Relaxed structures: I4/m Hf5Te4(100) on Im-3m Cs(110)

4 cells of Hf5Te4(100) on 6 of Cs(110), with [010] along [1-1-1]; the film is strained by +0.1% and +0.0% in the plane and +0.0% along its normal. The learned potential PET-MAD placed the film on the substrate, for up to three pairs of terminations. DFT then relaxed up to 6 Å on each side of the interface, with the rest of the substrate held and the rest of the film rigid, and the same atoms of each slab alone.

The interface (18 Cs, 60 Hf and 48 Te atoms), relaxed in r2SCAN+rVV10:
126
Lattice="-10.6704 0 0 0 -15.0902 0 0 0 40.32" pbc="T T F"
Cs -7.112 -10.062 6.507
Cs -1.777 -10.062 6.507
Cs -8.891 -5.031 6.507
Cs -3.555 -5.031 6.507
Cs -10.669 -0.001 6.507
Cs -5.334 -0.001 6.507
Cs -8.892 -12.575 10.857
Cs -3.557 -12.575 10.857
Cs -5.335 -7.545 10.857
Cs 0 -7.545 10.857
Cs -7.114 -2.515 10.857
Cs -1.778 -2.515 10.857
Cs -5.114 -0.591 14.574
Cs -5.314 -10.724 14.671
Cs -3.219 -5.621 14.709
Cs -10.34 -14.735 15.153
Te -2.775 -13.253 16.371
Te -0.164 -5.909 16.593
Cs -8.946 -9.151 16.948
Te -2.633 -9.393 17.022
Te -2.552 -2.119 17.012
Cs -8.207 -3.596 17.071
Hf -4.303 -15.052 18.182
Hf -4.333 -11.552 18.193
Hf -4.46 -7.44 18.206
Hf -4.393 -4.061 18.225
Hf -1.45 -14.976 18.7
Hf -1.477 -11.645 18.671
Hf -1.375 -7.413 18.739
Hf -1.33 -4.17 18.676
Te -6.163 -9.545 19.365
Te -6.111 -1.939 19.4
Te -6.238 -13.311 19.497
Te -6.332 -5.754 19.584
Hf -3.2 -9.519 20.08
Hf -3.165 -2.006 20.074
Hf -3.219 -13.311 20.218
Hf -3.224 -5.758 20.162
Te -0.153 -9.547 20.418
Te -0.128 -2.006 20.384
Te -0.145 -13.297 20.617
Te -0.114 -5.761 20.687
Hf -5.298 -11.386 21.507
Hf -5.308 -7.683 21.509
Hf -5.298 -3.84 21.513
Hf -5.294 -0.118 21.523
Hf -1.771 -11.358 22.082
Hf -1.78 -7.712 22.08
Hf -1.77 -3.806 22.079
Hf -1.754 -0.175 22.069
Te -8.033 -11.424 22.361
Te -8.036 -7.666 22.372
Te -8.033 -3.875 22.373
Te -8.034 -0.114 22.362
Te -3.78 -13.3 23.118
Te -3.78 -9.527 23.118
Te -3.78 -5.755 23.118
Te -3.78 -1.982 23.118
Hf -9.983 -13.31 23.379
Hf -9.983 -9.537 23.379
Hf -9.983 -5.765 23.379
Hf -9.983 -1.992 23.379
Hf -6.554 -13.32 23.995
Hf -6.554 -9.547 23.995
Hf -6.554 -5.775 23.995
Hf -6.554 -2.002 23.995
Te -0.941 -11.424 24.86
Te -0.941 -7.651 24.86
Te -0.941 -3.878 24.86
Te -0.941 -0.106 24.86
Hf -8.579 -11.428 25.406
Hf -8.579 -7.655 25.406
Hf -8.579 -3.882 25.406
Hf -8.579 -0.11 25.406
Te -5.54 -11.433 25.953
Te -5.54 -7.66 25.953
Te -5.54 -3.888 25.953
Te -5.54 -0.115 25.953
Hf -10.603 -13.308 26.817
Hf -10.603 -9.535 26.817
Hf -10.603 -5.763 26.817
Hf -10.603 -1.99 26.817
Hf -7.173 -13.317 27.43
Hf -7.173 -9.545 27.43
Hf -7.173 -5.772 27.43
Hf -7.173 -2 27.43
Te -2.7 -13.325 27.695
Te -2.7 -9.552 27.695
Te -2.7 -5.78 27.695
Te -2.7 -2.007 27.695
Te -9.117 -11.425 28.429
Te -9.117 -7.653 28.429
Te -9.117 -3.88 28.429
Te -9.117 -0.108 28.429
Hf -4.692 -11.438 28.721
Hf -4.692 -7.665 28.721
Hf -4.692 -3.893 28.721
Hf -4.692 -0.12 28.721
Hf -1.188 -11.436 29.328
Hf -1.188 -7.664 29.328
Hf -1.188 -3.891 29.328
Hf -1.188 -0.119 29.328
Te -6.365 -13.323 30.237
Te -6.365 -9.551 30.237
Te -6.365 -5.778 30.237
Te -6.365 -2.006 30.237
Hf -3.249 -13.322 30.679
Hf -3.249 -9.55 30.679
Hf -3.249 -5.777 30.679
Hf -3.249 -2.005 30.679
Te -0.21 -13.322 31.354
Te -0.21 -9.549 31.354
Te -0.21 -5.777 31.354
Te -0.21 -2.004 31.354
Hf -5.07 -11.437 31.992
Hf -5.07 -7.665 31.992
Hf -5.07 -3.892 31.992
Hf -5.07 -0.119 31.992
Hf -2.028 -11.436 32.575
Hf -2.028 -7.663 32.575
Hf -2.028 -3.891 32.575
Hf -2.028 -0.118 32.575
Te -3.824 -13.323 33.821
Te -3.824 -9.55 33.821
Te -3.824 -5.778 33.821
Te -3.824 -2.005 33.821

The strained slab of I4/m Hf5Te4(100) alone (60 Hf and 48 Te atoms), relaxed in r2SCAN+rVV10:
108
Lattice="-10.6704 0 0 0 -15.0902 0 0 0 30.24" pbc="T T F"
Te -2.64 -13.325 6.746
Te -2.64 -9.552 6.746
Te -2.64 -5.779 6.746
Te -2.64 -2.007 6.746
Hf -4.444 -11.438 7.962
Hf -4.444 -7.666 7.962
Hf -4.444 -3.893 7.962
Hf -4.444 -0.121 7.962
Hf -1.381 -11.438 8.563
Hf -1.381 -7.665 8.563
Hf -1.381 -3.893 8.563
Hf -1.381 -0.12 8.563
Te -6.261 -13.325 9.182
Te -6.261 -9.552 9.182
Te -6.261 -5.78 9.182
Te -6.261 -2.007 9.182
Hf -3.2 -13.324 9.848
Hf -3.2 -9.552 9.848
Hf -3.2 -5.779 9.848
Hf -3.2 -2.006 9.848
Te -0.085 -13.325 10.304
Te -0.085 -9.552 10.304
Te -0.085 -5.779 10.304
Te -0.085 -2.007 10.304
Hf -5.284 -11.438 11.207
Hf -5.284 -7.665 11.207
Hf -5.284 -3.893 11.207
Hf -5.284 -0.12 11.207
Hf -1.765 -11.438 11.789
Hf -1.765 -7.665 11.789
Hf -1.765 -3.893 11.789
Hf -1.765 -0.12 11.789
Te -8.013 -11.448 12.093
Te -8.013 -7.675 12.093
Te -8.013 -3.903 12.093
Te -8.013 -0.13 12.093
Te -3.765 -13.32 12.833
Te -3.765 -9.547 12.833
Te -3.765 -5.775 12.833
Te -3.765 -2.002 12.833
Hf -9.968 -13.33 13.094
Hf -9.968 -9.557 13.094
Hf -9.968 -5.785 13.094
Hf -9.968 -2.012 13.094
Hf -6.538 -13.34 13.71
Hf -6.538 -9.567 13.71
Hf -6.538 -5.795 13.71
Hf -6.538 -2.022 13.71
Te -0.926 -11.443 14.574
Te -0.926 -7.671 14.574
Te -0.926 -3.898 14.574
Te -0.926 -0.126 14.574
Hf -8.564 -11.448 15.12
Hf -8.564 -7.675 15.12
Hf -8.564 -3.902 15.12
Hf -8.564 -0.13 15.12
Te -5.524 -11.453 15.667
Te -5.524 -7.68 15.667
Te -5.524 -3.908 15.667
Te -5.524 -0.135 15.667
Hf -10.588 -13.328 16.532
Hf -10.588 -9.555 16.532
Hf -10.588 -5.783 16.532
Hf -10.588 -2.01 16.532
Hf -7.157 -13.337 17.144
Hf -7.157 -9.565 17.144
Hf -7.157 -5.792 17.144
Hf -7.157 -2.019 17.144
Te -2.684 -13.345 17.41
Te -2.684 -9.572 17.41
Te -2.684 -5.8 17.41
Te -2.684 -2.027 17.41
Te -9.101 -11.445 18.143
Te -9.101 -7.673 18.143
Te -9.101 -3.9 18.143
Te -9.101 -0.128 18.143
Hf -4.677 -11.458 18.436
Hf -4.677 -7.685 18.436
Hf -4.677 -3.913 18.436
Hf -4.677 -0.14 18.436
Hf -1.173 -11.456 19.042
Hf -1.173 -7.684 19.042
Hf -1.173 -3.911 19.042
Hf -1.173 -0.139 19.042
Te -6.349 -13.343 19.952
Te -6.349 -9.571 19.952
Te -6.349 -5.798 19.952
Te -6.349 -2.026 19.952
Hf -3.233 -13.342 20.393
Hf -3.233 -9.57 20.393
Hf -3.233 -5.797 20.393
Hf -3.233 -2.025 20.393
Te -0.195 -13.342 21.068
Te -0.195 -9.569 21.068
Te -0.195 -5.797 21.068
Te -0.195 -2.024 21.068
Hf -5.054 -11.457 21.706
Hf -5.054 -7.684 21.706
Hf -5.054 -3.912 21.706
Hf -5.054 -0.139 21.706
Hf -2.012 -11.456 22.29
Hf -2.012 -7.683 22.29
Hf -2.012 -3.911 22.29
Hf -2.012 -0.138 22.29
Te -3.809 -13.343 23.535
Te -3.809 -9.57 23.535
Te -3.809 -5.798 23.535
Te -3.809 -2.025 23.535
